Relaxed structures: Cd2FeHgTe4

In Cd2FeHgTe4, every Fe atom was replaced by Co, Cu or Zn. Each began in the structure of Cd2FeHgTe4, and the atoms and the lattice relaxed within its symmetry.

Cd2FeHgTe4 (Pmm2), spin-polarized, relaxed in r2SCAN:
{"group": "Pmm2", "cell": {"a": 4.58, "b": 9.151, "c": 6.379}, "sites": [["Cd", "2h", 0.5, 0.2575, 0.4969], ["Fe", "1b", 0, 0.5, 0.991], ["Hg", "1a", 0, 0, 0.0054], ["Te", "1c", 0.5, 0, 0.7388], ["Te", "1d", 0.5, 0.5, 0.7785], ["Te", "2g", 0, 0.2656, 0.2353]]}

Cd2CoHgTe4 (started in Pmm2), spin-polarized, relaxed in PBEsol (doubtful: it relaxed to a cell whose proportions differ from the given one's by over 8%):
{"group": "Amm2", "cell": {"a": 8.944, "b": 8.865, "c": 12.599}, "sites": [["Cd", "8f", 0.2645, 0.25, 0.2495], ["Co", "2b", 0.5, 0, 0.4957], ["Co", "2b", 0.5, 0, 0.9956], ["Hg", "2a", 0, 0, 0.0032], ["Hg", "2a", 0, 0, 0.5034], ["Te", "4c", 0.2737, 0, 0.1138], ["Te", "4c", 0.2738, 0, 0.6139], ["Te", "4d", 0, 0.2499, 0.3661], ["Te", "4e", 0.5, 0.25, 0.3974]]}

Cd2CuHgTe4 (Pmm2), relaxed in PBEsol:
{"group": "Pmm2", "cell": {"a": 4.435, "b": 8.923, "c": 6.321}, "sites": [["Cd", "2h", 0.5, 0.264, 0.4986], ["Cu", "1b", 0, 0.5, 0.9874], ["Hg", "1a", 0, 0, 0.0113], ["Te", "1c", 0.5, 0, 0.7361], ["Te", "1d", 0.5, 0.5, 0.7874], ["Te", "2g", 0, 0.2722, 0.2294]]}

Cd2ZnHgTe4 (Pmm2), relaxed in PBEsol:
{"group": "Pmm2", "cell": {"a": 4.507, "b": 9.02, "c": 6.404}, "sites": [["Cd", "2h", 0.5, 0.2596, 0.4975], ["Hg", "1a", 0, 0, 0.9978], ["Te", "1c", 0.5, 0, 0.7367], ["Te", "1d", 0.5, 0.5, 0.7753], ["Te", "2g", 0, 0.2624, 0.2377], ["Zn", "1b", 0, 0.5, 0.9981]]}
